Relaxed structures: Fd-3m C(110) on P21/c SrBiO3(010)

6 cells of C(110) on 1 of SrBiO3(010), with [1-1-1] along [100]; the film is strained by −2.7% and −3.7% in the plane and +0.4% along its normal. The learned potential PET-MAD placed the film on the substrate, for up to three pairs of terminations. DFT then relaxed up to 6 Å on each side of the interface, with the rest of the substrate held and the rest of the film rigid, and the same atoms of each slab alone.

The strained slab of Fd-3m C(110) alone (C132H12), relaxed in r2SCAN+rVV10:
144
Lattice="5.9366 0 0 0 8.4787 0 0 0 26.88" pbc="T T F"
C 1.081 0.168 6.759
C 5.627 0.303 6.759
C 5.04 1.578 6.759
C 3.649 1.716 6.757
C 3.06 2.99 6.758
C 1.67 3.13 6.759
C 1.081 4.404 6.76
C 5.626 4.541 6.759
C 5.039 5.815 6.759
C 3.648 5.958 6.76
C 3.057 7.231 6.762
C 1.665 7.37 6.76
C 3.092 0.919 7.854
C 1.637 0.963 7.858
C 1.115 2.331 7.856
C 5.596 2.377 7.856
C 5.069 3.743 7.856
C 3.613 3.788 7.858
C 1.636 5.2 7.859
C 3.092 5.157 7.856
C 1.111 6.567 7.856
C 5.592 6.616 7.856
C 3.614 8.029 7.859
C 5.07 7.984 7.857
C 5.58 0.234 9.15
C 3.602 1.643 9.148
C 5.088 1.648 9.149
C 1.623 3.059 9.149
C 5.579 4.472 9.148
C 3.601 5.884 9.149
C 5.087 5.886 9.15
C 1.621 7.296 9.147
C 1.13 0.232 9.15
C 3.109 3.057 9.151
C 1.129 4.472 9.152
C 3.108 7.298 9.151
C 1.623 0.939 10.412
C 3.111 0.941 10.412
C 1.132 2.354 10.412
C 5.581 2.352 10.412
C 3.602 3.765 10.412
C 5.09 3.767 10.412
C 1.623 5.178 10.412
C 3.111 5.18 10.412
C 1.132 6.593 10.412
C 5.581 6.591 10.412
C 3.602 8.004 10.412
C 5.09 8.007 10.412
C 1.132 0.234 11.675
C 5.581 0.232 11.675
C 3.602 1.645 11.675
C 5.09 1.648 11.675
C 1.623 3.058 11.675
C 3.111 3.061 11.675
C 1.132 4.474 11.675
C 5.581 4.471 11.675
C 3.602 5.885 11.675
C 5.09 5.887 11.675
C 1.623 7.298 11.675
C 3.111 7.3 11.675
C 1.623 0.939 12.939
C 3.111 0.941 12.939
C 1.132 2.354 12.939
C 5.581 2.352 12.939
C 3.602 3.765 12.939
C 5.09 3.767 12.939
C 1.623 5.178 12.939
C 3.111 5.18 12.939
C 1.132 6.593 12.939
C 5.581 6.591 12.939
C 3.602 8.004 12.939
C 5.09 8.007 12.939
C 1.132 0.234 14.203
C 5.581 0.232 14.203
C 3.602 1.645 14.203
C 5.09 1.648 14.203
C 1.623 3.058 14.203
C 3.111 3.061 14.203
C 1.132 4.474 14.203
C 5.581 4.471 14.203
C 3.602 5.885 14.203
C 5.09 5.887 14.203
C 1.623 7.298 14.203
C 3.111 7.3 14.203
C 1.623 0.939 15.466
C 3.111 0.941 15.466
C 1.132 2.354 15.466
C 5.581 2.352 15.466
C 3.602 3.765 15.466
C 5.09 3.767 15.466
C 1.623 5.178 15.466
C 3.111 5.18 15.466
C 1.132 6.593 15.466
C 5.581 6.591 15.466
C 3.602 8.004 15.466
C 5.09 8.007 15.466
C 1.132 0.235 16.726
C 5.58 0.232 16.726
C 3.601 1.645 16.726
C 5.09 1.648 16.726
C 1.622 3.058 16.726
C 3.111 3.061 16.726
C 1.132 4.474 16.726
C 5.58 4.471 16.726
C 3.601 5.884 16.726
C 5.09 5.887 16.726
C 1.622 7.298 16.726
C 3.111 7.3 16.726
C 1.623 0.939 17.987
C 3.11 0.94 17.988
C 1.131 2.353 17.988
C 5.581 2.352 17.987
C 3.602 3.765 17.987
C 5.089 3.766 17.988
C 1.623 5.178 17.987
C 3.11 5.18 17.988
C 1.131 6.593 17.988
C 5.581 6.592 17.987
C 3.602 8.005 17.987
C 5.089 8.006 17.988
C 1.127 0.225 19.231
C 5.586 0.241 19.231
C 5.085 1.638 19.231
C 3.607 1.654 19.231
C 1.628 3.067 19.231
C 3.106 3.051 19.231
C 1.127 4.464 19.231
C 5.586 4.48 19.231
C 3.607 5.893 19.231
C 5.085 5.877 19.231
C 1.628 7.306 19.231
C 3.106 7.29 19.231
H 1.484 0.72 20.132
H 3.252 1.16 20.133
H 5.441 2.134 20.132
H 1.274 2.573 20.133
H 3.463 3.547 20.132
H 5.231 3.986 20.133
H 1.484 4.96 20.132
H 3.252 5.399 20.133
H 5.441 6.373 20.132
H 1.274 6.812 20.133
H 3.462 7.786 20.132
H 5.231 8.226 20.133
